Relaxed structures: Fm-3m SrCl2(111) on Cmc21 Si2N2O(010)

2 cells of SrCl2(111) on 1 of Si2N2O(010), with [10-1] along [001]; the film is strained by +4.1% and −1.5% in the plane and −1.2% along its normal. The learned potential PET-MAD placed the film on the substrate, for up to three pairs of terminations. DFT then relaxed up to 6 Å on each side of the interface, with the rest of the substrate held and the rest of the film rigid, and the same atoms of each slab alone.

The interface (20 Cl, 28 N, 14 O, 28 Si and 10 Sr atoms), relaxed in r2SCAN+rVV10:
100
Lattice="4.8488 0 0 0 8.8743 0 0 0 51.2" pbc="T T F"
O 0.42 4.437 6.538
N 3.148 6.303 6.549
N 3.146 2.575 6.553
Si 4.65 2.983 6.909
Si 4.651 5.891 6.909
O 2.526 0.001 7.446
Si 2.441 1.605 7.717
Si 2.442 7.27 7.715
N 0.771 2.058 7.933
N 0.772 6.817 7.931
N 3.169 1.896 9.3
N 3.17 6.978 9.3
Si 4.847 1.571 9.429
Si 4.848 7.303 9.426
O 0.305 0 9.67
O 2.665 4.436 10.171
Si 2.427 2.857 10.514
Si 2.427 6.016 10.514
N 0.75 2.496 10.671
N 0.751 6.38 10.671
N 3.174 2.507 12.032
N 3.174 6.367 12.032
Si 4.848 2.869 12.179
Si 4.848 6.005 12.179
O 0.255 4.437 12.519
O 2.679 0 12.923
Si 2.423 1.568 13.264
Si 2.423 7.306 13.264
N 0.749 1.93 13.411
N 0.749 6.944 13.411
N 3.174 1.93 14.776
N 3.174 6.944 14.776
Si 4.848 1.568 14.924
Si 4.848 7.306 14.924
O 0.255 0 15.264
O 2.679 4.437 15.668
Si 2.423 2.869 16.008
Si 2.423 6.005 16.008
N 0.749 2.507 16.156
N 0.749 6.367 16.156
N 3.174 2.507 17.521
N 3.174 6.367 17.521
Si 4.848 2.869 17.668
Si 4.848 6.005 17.668
O 0.255 4.437 18.009
O 2.679 0 18.413
Si 2.423 1.568 18.753
Si 2.423 7.306 18.753
N 0.749 1.93 18.9
N 0.749 6.944 18.9
N 3.176 1.929 20.269
N 3.167 6.942 20.267
Si 0.007 1.569 20.42
Si 4.847 7.296 20.413
O 0.257 8.869 20.773
O 2.74 4.433 21.237
Si 2.43 2.864 21.506
Si 2.413 6.002 21.5
N 0.75 2.54 21.638
N 0.728 6.299 21.605
N 3.2 2.426 23.014
N 3.171 6.442 23.008
Si 0.031 2.841 23.203
Si 0.007 6.041 23.173
O 0.186 4.443 23.547
Si 2.34 1.599 24.215
Si 2.321 7.275 24.221
N 0.696 7.09 24.28
N 0.731 1.845 24.376
O 2.784 0.012 24.463
Sr 0.029 8.789 25.95
Cl 3.159 2.428 26.129
Cl 2.966 6.558 26.144
Sr 0.988 3.498 27.935
Cl 0.992 0.74 28.474
Cl 3.426 4.732 28.719
Cl 3.417 7.829 30.735
Cl 0.997 3.373 30.785
Sr 0.995 0.415 31.72
Sr 3.419 4.852 31.72
Cl 3.418 1.911 32.699
Cl 0.994 6.348 32.699
Cl 0.995 0.396 34.71
Cl 3.419 4.833 34.71
Sr 3.419 1.893 35.689
Sr 0.995 6.331 35.689
Cl 0.994 3.389 36.668
Cl 3.418 7.827 36.668
Cl 3.419 1.875 38.68
Cl 0.995 6.312 38.68
Sr 0.995 3.373 39.659
Sr 3.419 7.81 39.659
Cl 0.994 0.41 40.631
Cl 3.418 4.847 40.631
Cl 0.997 3.266 42.628
Cl 3.422 7.704 42.628
Sr 0.995 0.324 43.593
Sr 3.42 4.761 43.593
Cl 3.423 1.772 44.665
Cl 0.998 6.209 44.665

The strained slab of Fm-3m SrCl2(111) alone (20 Cl and 10 Sr atoms), relaxed in r2SCAN+rVV10:
30
Lattice="4.8488 0 0 0 8.8743 0 0 0 32" pbc="T T F"
Cl 3.405 2.014 7.023
Cl 0.984 6.461 7.03
Sr 0.975 3.447 8.101
Sr 3.402 7.891 8.098
Cl 0.983 0.526 9.064
Cl 3.404 4.952 9.063
Cl 0.984 3.378 11.063
Cl 3.408 7.814 11.058
Sr 0.983 0.418 12.032
Sr 3.407 4.855 12.032
Cl 3.407 1.914 13.011
Cl 0.982 6.351 13.011
Cl 0.984 0.399 15.022
Cl 3.408 4.836 15.022
Sr 3.407 1.897 16.001
Sr 0.983 6.334 16.001
Cl 0.982 3.393 16.98
Cl 3.407 7.83 16.98
Cl 3.408 1.878 18.992
Cl 0.984 6.315 18.992
Sr 0.983 3.376 19.971
Sr 3.407 7.813 19.971
Cl 0.982 0.414 20.943
Cl 3.407 4.851 20.943
Cl 0.986 3.27 22.94
Cl 3.41 7.707 22.94
Sr 0.984 0.327 23.905
Sr 3.408 4.764 23.905
Cl 3.411 1.775 24.977
Cl 0.987 6.212 24.977

The interface (20 Cl, 28 N, 14 O, 28 Si and 10 Sr atoms), relaxed in r2SCAN+rVV10:
100
Lattice="4.8488 0 0 0 8.8743 0 0 0 51.84" pbc="T T F"
O 2.941 0.002 6.528
N 0.738 1.727 7.071
N 0.739 7.149 7.072
Si 2.283 1.341 7.201
Si 2.285 7.535 7.198
N 3.2 1.956 8.445
N 3.2 6.92 8.443
Si 0.031 1.547 8.579
Si 0.031 7.331 8.579
O 0.117 0.002 9.139
O 2.716 4.438 9.332
Si 2.417 2.892 9.685
Si 2.416 5.984 9.685
N 0.75 2.534 9.813
N 0.75 6.344 9.813
N 3.174 2.513 11.183
N 3.175 6.363 11.182
Si 0 2.872 11.327
Si 0 6.002 11.328
O 0.246 4.437 11.684
O 2.679 0 12.068
Si 2.423 1.568 12.409
Si 2.423 7.306 12.409
N 0.749 1.93 12.556
N 0.749 6.944 12.556
N 3.174 1.93 13.921
N 3.174 6.944 13.921
Si 4.848 1.568 14.069
Si 4.848 7.306 14.069
O 0.255 0 14.409
O 2.679 4.437 14.813
Si 2.423 2.869 15.153
Si 2.423 6.005 15.153
N 0.749 2.507 15.301
N 0.749 6.367 15.301
N 3.174 2.507 16.666
N 3.174 6.367 16.666
Si 4.848 2.869 16.813
Si 4.848 6.005 16.813
O 0.255 4.437 17.154
O 2.679 0 17.557
Si 2.423 1.568 17.898
Si 2.423 7.306 17.898
N 0.749 1.93 18.045
N 0.749 6.944 18.045
N 3.174 1.93 19.41
N 3.174 6.944 19.41
Si 4.848 1.568 19.558
Si 4.848 7.306 19.558
O 0.255 0.001 19.898
O 2.683 4.44 20.284
Si 2.429 2.876 20.64
Si 2.423 6.003 20.646
N 0.752 2.52 20.775
N 0.747 6.367 20.792
N 3.18 2.533 22.16
N 3.164 6.339 22.171
Si 0.001 2.887 22.276
Si 4.836 5.992 22.294
O 0.281 4.438 22.642
O 2.466 8.873 22.743
Si 2.443 1.515 23.353
Si 2.414 7.359 23.358
N 0.769 1.955 23.503
N 0.744 6.908 23.546
Si 4.787 1.505 24.883
N 3.161 1.599 24.884
N 3.12 7.277 24.883
Si 4.748 7.375 24.922
O 0.45 0.015 25.454
Cl 0.83 2.716 26.481
Cl 0.48 6.381 26.743
Sr 2.507 8.805 26.79
Sr 4.098 3.826 28.599
Cl 3.958 1.017 29.033
Cl 1.705 5.048 29.356
Cl 1.659 8.106 31.338
Cl 4.113 3.632 31.437
Sr 4.097 0.683 32.348
Sr 1.672 5.12 32.348
Cl 1.672 2.179 33.327
Cl 4.096 6.616 33.327
Cl 4.097 0.664 35.339
Cl 1.673 5.101 35.339
Sr 1.672 2.162 36.318
Sr 4.097 6.599 36.318
Cl 4.096 3.658 37.297
Cl 1.672 8.095 37.297
Cl 1.673 2.143 39.308
Cl 4.097 6.58 39.308
Sr 4.097 3.641 40.287
Sr 1.672 8.078 40.287
Cl 4.096 0.679 41.26
Cl 1.672 5.116 41.26
Cl 4.1 3.535 43.256
Cl 1.675 7.972 43.256
Sr 4.098 0.593 44.222
Sr 1.673 5.03 44.222
Cl 1.676 2.04 45.293
Cl 4.101 6.478 45.293
